Relaxed structures: Si0.03125Ge0.96875/Si0.875Ge0.125 on Si0.375Ge0.625(001)

Each layer is strained to the substrate's lattice, and an alloy is one quasirandom cell.

A superlattice of the two layers (Ge51Si45), relaxed in r2SCAN:
96
Lattice="7.8743 0 0 0 7.8743 0 0 0 33.2056" pbc="T T T"
Si 7.873 0.001 0.685
Ge 7.873 3.937 0.684
Ge 3.938 3.964 0.702
Ge 3.938 7.849 0.704
Ge 1.964 3.941 2.125
Ge 5.91 3.941 2.126
Ge 1.936 7.871 2.1
Ge 5.939 7.871 2.101
Ge 1.964 1.963 3.542
Ge 5.91 1.963 3.543
Ge 1.961 5.912 3.548
Ge 5.914 5.912 3.549
Ge 0 1.968 4.978
Ge 3.937 1.965 4.972
Ge 0 5.906 4.985
Ge 3.937 5.91 4.974
Ge 0 0.001 6.41
Ge 3.937 0 6.408
Ge 0 3.936 6.41
Ge 3.937 3.937 6.409
Ge 1.969 0 7.837
Ge 5.906 0 7.837
Ge 1.964 3.937 7.844
Ge 5.91 3.937 7.844
Ge 1.964 1.964 9.272
Ge 5.911 1.964 9.272
Ge 1.964 5.91 9.271
Ge 5.911 5.91 9.271
Ge 0 1.941 10.717
Ge 3.937 1.968 10.693
Ge 0 5.933 10.716
Ge 3.937 5.906 10.693
Si 0 0 12.121
Ge 3.937 0 12.122
Ge 0 3.937 12.123
Ge 3.937 3.936 12.122
Ge 1.941 0.001 13.526
Ge 5.934 0.001 13.526
Ge 1.969 3.936 13.552
Ge 5.906 3.936 13.551
Ge 1.965 1.962 14.975
Ge 5.91 1.962 14.974
Ge 1.966 5.912 14.97
Ge 5.909 5.912 14.969
Ge 3.938 1.96 16.406
Ge 7.873 1.967 16.415
Ge 3.938 5.914 16.404
Ge 7.873 5.907 16.405
Si 3.94 3.939 17.776
Si 7.872 3.943 17.78
Si 3.938 7.872 17.792
Si 7.873 7.868 17.785
Si 1.968 3.943 19.095
Si 5.907 3.941 19.11
Si 1.966 7.868 19.109
Si 5.909 7.87 19.115
Si 1.945 1.975 20.415
Si 5.929 1.969 20.434
Si 1.969 5.899 20.447
Si 5.906 5.905 20.456
Si 0.01 1.973 21.777
Ge 3.927 1.973 21.781
Si 0.005 5.901 21.782
Si 3.933 5.901 21.791
Si 0.005 3.938 23.123
Si 0.03 7.873 23.101
Si 3.908 7.854 23.13
Si 3.932 3.957 23.152
Ge 5.914 0.019 24.456
Si 1.961 3.944 24.478
Si 5.913 3.92 24.457
Si 1.961 7.868 24.478
Si 1.945 1.97 25.799
Si 5.929 1.995 25.821
Si 1.965 5.905 25.827
Ge 5.909 5.879 25.85
Si 0.005 1.974 27.164
Ge 3.932 1.975 27.171
Si 0.03 5.902 27.189
Si 3.907 5.901 27.194
Si 0.004 0.001 28.501
Si 0.01 3.938 28.512
Si 3.927 3.959 28.546
Si 3.933 7.854 28.531
Si 5.917 3.946 29.85
Si 5.915 7.866 29.841
Si 1.956 3.94 29.869
Si 1.959 7.872 29.851
Si 1.936 1.963 31.176
Si 5.937 1.964 31.162
Si 1.957 5.912 31.199
Si 5.917 5.91 31.193
Si 7.871 1.945 32.531
Ge 3.939 1.967 32.506
Si 3.938 5.908 32.508
Si 7.873 5.93 32.539
